Relaxed structures from a DFT study of the aqueous equilibrium [SnCl(OH)5]²⁻ + Cl⁻ + H⁺ ⇌ [SnCl2(OH)4]²⁻ + H2O

They can include metastable forms and fragments. Learned potentials proposed many of the starting structures.

A dissolved species (2 Cl, 4 H, 4 O and 1 Sn atoms, charge -2, singlet), relaxed in B3LYP-D4 in a continuum of water:
11
pbc="F F F"
Sn -0.021 -0.082 0.032
Cl 0.208 1.056 2.328
Cl -2.411 -0.798 0.648
O 1.84 0.683 -0.451
O -0.899 1.594 -0.8
O -0.054 -1.151 -1.73
O 0.729 -1.798 0.896
H 2.158 1.236 0.279
H -1.855 1.543 -0.641
H -0.498 -0.626 -2.413
H 0.804 -1.657 1.852

A dissolved species (2 Cl, 4 H, 4 O and 1 Sn atoms, charge -2, singlet), relaxed in B3LYP-D4 in a continuum of water:
11
pbc="F F F"
Sn 0.013 -0.07 -0.073
Cl 1.56 1.63 -1.177
Cl -1.565 -1.565 1.26
O -1.341 1.482 0.206
O -0.87 -0.573 -1.872
O 1.284 -1.643 -0.5
O 1.005 0.306 1.714
H -2.089 1.129 0.712
H -1.602 0.043 -2.03
H 1.923 -1.717 0.224
H 1.682 0.978 1.536

A dissolved species (2 Cl, 4 H, 4 O and 1 Sn atoms, charge -2, singlet), relaxed in B3LYP-D4 in a continuum of water:
11
pbc="F F F"
Sn 0.08 -0.194 -0.055
Cl -0.726 1.454 1.77
Cl 0.582 -1.918 -1.816
O 0.957 1.335 -1.146
O -0.653 -1.72 1.138
O 1.916 -0.433 0.866
O -1.745 0.13 -0.995
H 2.539 0.204 0.485
H -0.996 -1.318 1.951
H -2.244 0.759 -0.45
H 0.29 1.701 -1.748

A dissolved species (2 Cl, 4 H, 4 O and 1 Sn atoms, charge -2, singlet), relaxed in B3LYP-D4 in a continuum of water:
11
pbc="F F F"
Sn -0.093 -0.079 0.127
Cl 1.596 -0.934 1.88
Cl -1.912 -0.102 1.907
O 1.308 -0.246 -1.387
O -0.617 -2.018 -0.343
O -1.487 0.779 -1.144
O 0.529 1.816 0.678
H 1.175 1.722 1.395
H 1.887 0.531 -1.368
H -1.085 0.845 -2.024
H -1.299 -2.313 0.279

A dissolved species with 12 outer waters (2 Cl, 28 H, 16 O and 1 Sn atoms, charge -2, singlet), relaxed in B3LYP-D4 in a continuum of water:
47
pbc="F F F"
Sn -0.077 1.293 0.837
Cl 0.817 2.416 2.948
Cl -2.421 1.513 1.823
O 1.831 1.172 0.066
O -0.307 3.172 -0.041
O -0.889 0.353 -0.82
O 0.105 -0.568 1.708
H 2.17 2.061 -0.146
H -0.808 3.783 0.536
H -1.196 1.026 -1.46
H 0.732 -0.543 2.458
O -1.976 4.681 1.769
H -2.27 3.777 2.001
H -1.436 4.96 2.525
O 2.166 4.063 -0.611
H 2.505 4.522 0.171
H 1.222 3.839 -0.387
O 3.519 -0.658 1.031
H 2.96 0.085 0.668
H 3.006 -1.446 0.753
O -1.703 -3.401 -1.908
H -2.248 -2.706 -1.443
H -2.272 -3.782 -2.593
O -1.88 -2.408 1.947
H -1.459 -3.187 1.52
H -1.172 -1.714 1.923
O 1.381 -0.634 -4.515
H 1.696 -1.408 -5.005
H 1.033 -1.002 -3.665
O 1.449 -2.47 0.294
H 1.234 -2.217 -0.634
H 0.938 -1.797 0.818
O 2.388 -0.379 3.554
H 2.143 0.564 3.565
H 2.881 -0.489 2.703
O -2.881 -1.45 -0.478
H -2.197 -0.739 -0.607
H -2.667 -1.8 0.418
O -1.551 2.717 -2.38
H -2.491 2.929 -2.281
H -1.131 3.013 -1.527
O 0.425 -1.579 -2.127
H -0.274 -2.262 -2.218
H -0.033 -0.824 -1.657
O -0.534 -4.421 0.448
H 0.253 -3.826 0.423
H -0.984 -4.231 -0.404
